Relaxed surfaces of FeAs (Pnma)

Miller indices refer to the conventional cell with roughly a = 5.5 Å, b = 3.4 Å, c = 6.1 Å. A slab's termination, or an adsorbate's site, needn't be the most stable one. Unless it was free, the lattice is the bulk crystal's, which may come from another functional.

A (011) slab (12 As and 12 Fe atoms), relaxed in r2SCAN:
24
Lattice="5.5303 0 0 0 6.9317 0 0 0 21.8852" pbc="T T F"
As 3.887 0.783 6.939
As 4.408 4.249 6.939
Fe 5.474 2.217 7.976
Fe 2.821 5.683 7.976
Fe 2.878 2.798 8.149
Fe 5.418 6.264 8.149
As 1.651 0.794 8.824
As 1.114 4.26 8.824
As 4.35 2.659 10.063
As 3.946 6.125 10.063
Fe 0.021 0.727 10.85
Fe 2.744 4.193 10.85
Fe 2.786 1.134 11.035
Fe 5.509 4.6 11.035
As 1.181 2.667 11.822
As 1.585 6.133 11.822
As 4.417 1.067 13.062
As 3.879 4.532 13.062
Fe 2.653 2.528 13.736
Fe 0.113 5.994 13.736
Fe 0.056 3.11 13.91
Fe 2.709 6.575 13.91
As 1.122 1.077 14.945
As 1.644 4.543 14.945

A (011) slab with H added as an adsorbate (24 As, 24 Fe and 1 H atoms, net moment 0.2 μB), relaxed in r2SCAN with the first 24 atoms held:
49
Lattice="5.5303 6.9317 0 -5.5303 6.9317 0 0 0 21.8852" pbc="T T F"
As -1.122 4.249 5.689
As -1.643 7.715 5.689
As 3.887 7.715 5.689
As -1.122 11.181 5.689
Fe -0.056 2.217 6.726
Fe -2.709 5.683 6.726
Fe 2.821 5.683 6.726
Fe -0.056 9.149 6.726
Fe -0.113 6.264 6.899
Fe -2.653 9.73 6.899
Fe 2.878 9.73 6.899
Fe -0.113 13.196 6.899
As 1.114 4.26 7.574
As -3.879 7.726 7.574
As 1.651 7.726 7.574
As 1.114 11.192 7.574
As -1.181 2.659 8.813
As -1.585 6.125 8.813
As 3.946 6.125 8.813
As -1.181 9.591 8.813
Fe 0.021 0.727 9.6
Fe -2.786 4.193 9.6
Fe 2.744 4.193 9.6
Fe 0.021 7.659 9.6
Fe -0.026 4.597 9.794
Fe -2.749 8.078 9.802
Fe 2.79 8.066 9.789
Fe -0.017 11.521 9.799
As 1.152 2.67 10.608
As -3.948 6.139 10.575
As 1.582 6.13 10.574
As 1.205 9.594 10.602
As 4.411 7.994 11.736
As -1.632 4.602 11.75
As -1.114 8.029 11.819
As -1.642 11.455 11.822
Fe 0.114 6.035 12.481
Fe -2.905 9.478 12.487
Fe 0.1 12.95 12.46
Fe -0.044 3.111 12.746
Fe -2.817 6.594 12.657
Fe 2.72 6.571 12.657
Fe 2.748 9.53 12.653
Fe 0.102 10.056 12.668
H -1.381 2.839 13.723
As 1.623 4.545 13.692
As -4.426 8.004 13.669
As 1.15 8.02 13.706
As 1.612 11.547 13.731

A (011) slab with H added as an adsorbate (24 As, 24 Fe and 1 H atoms, net moment 0.1 μB), relaxed in r2SCAN with the first 24 atoms held:
49
Lattice="5.5303 6.9317 0 -5.5303 6.9317 0 0 0 21.8852" pbc="T T F"
As -1.122 4.249 5.689
As -1.643 7.715 5.689
As 3.887 7.715 5.689
As -1.122 11.181 5.689
Fe -0.056 2.217 6.726
Fe -2.709 5.683 6.726
Fe 2.821 5.683 6.726
Fe -0.056 9.149 6.726
Fe -0.113 6.264 6.899
Fe -2.653 9.73 6.899
Fe 2.878 9.73 6.899
Fe -0.113 13.196 6.899
As 1.114 4.26 7.574
As -3.879 7.726 7.574
As 1.651 7.726 7.574
As 1.114 11.192 7.574
As -1.181 2.659 8.813
As -1.585 6.125 8.813
As 3.946 6.125 8.813
As -1.181 9.591 8.813
Fe 0.021 0.727 9.6
Fe -2.786 4.193 9.6
Fe 2.744 4.193 9.6
Fe 0.021 7.659 9.6
Fe -0.023 4.603 9.767
Fe -2.744 8.071 9.791
Fe 2.794 8.055 9.807
Fe -0.016 11.529 9.788
As 1.178 2.664 10.601
As -3.947 6.136 10.571
As 1.575 6.121 10.57
As 1.19 9.598 10.577
As -1.653 4.531 11.788
As -1.122 8.017 11.816
As 4.419 8.015 11.829
As -1.603 11.463 11.758
Fe 0.082 6.023 12.49
Fe -2.86 9.483 12.492
Fe 2.657 9.457 12.517
Fe 0.122 12.938 12.488
Fe 0.007 3.094 12.634
Fe -2.825 6.588 12.651
Fe 2.703 6.576 12.669
Fe 0.073 10.048 12.675
As 1.621 4.503 13.649
As -4.407 8.012 13.692
As 1.117 8.019 13.719
As 1.653 11.493 13.703
H 1.644 4.5 15.165

A (011) slab with CO added as an adsorbate (24 As, 1 C, 24 Fe and 1 O atoms, net moment 1.9 μB), relaxed in r2SCAN with the first 24 atoms held:
50
Lattice="5.5303 6.9317 0 -5.5303 6.9317 0 0 0 21.8852" pbc="T T F"
As -1.122 4.249 5.689
As -1.643 7.715 5.689
As 3.887 7.715 5.689
As -1.122 11.181 5.689
Fe -0.056 2.217 6.726
Fe -2.709 5.683 6.726
Fe 2.821 5.683 6.726
Fe -0.056 9.149 6.726
Fe -0.113 6.264 6.899
Fe -2.653 9.73 6.899
Fe 2.878 9.73 6.899
Fe -0.113 13.196 6.899
As 1.114 4.26 7.574
As -3.879 7.726 7.574
As 1.651 7.726 7.574
As 1.114 11.192 7.574
As -1.181 2.659 8.813
As -1.585 6.125 8.813
As 3.946 6.125 8.813
As -1.181 9.591 8.813
Fe 0.021 0.727 9.6
Fe -2.786 4.193 9.6
Fe 2.744 4.193 9.6
Fe 0.021 7.659 9.6
Fe -0.035 4.596 9.776
Fe -2.747 8.078 9.781
Fe 2.794 8.069 9.829
Fe -0.013 11.523 9.802
As 1.165 2.672 10.595
As -3.946 6.144 10.575
As 1.574 6.118 10.556
As 1.205 9.594 10.608
As -1.691 4.522 11.819
As -1.088 8.009 11.833
As 4.386 8.01 11.776
As -1.656 11.463 11.812
Fe 0.066 12.956 12.426
Fe 0.108 5.975 12.459
Fe -2.884 9.457 12.511
Fe 2.691 6.554 12.638
Fe 0.025 3.097 12.668
Fe -2.813 6.592 12.651
Fe 2.753 9.458 12.691
Fe 0.097 10.083 12.661
As 1.621 4.524 13.7
As -4.413 7.988 13.684
As 1.042 8.021 13.652
As 1.599 11.613 13.737
C 3.413 9.495 14.313
O -1.748 2.577 15.405
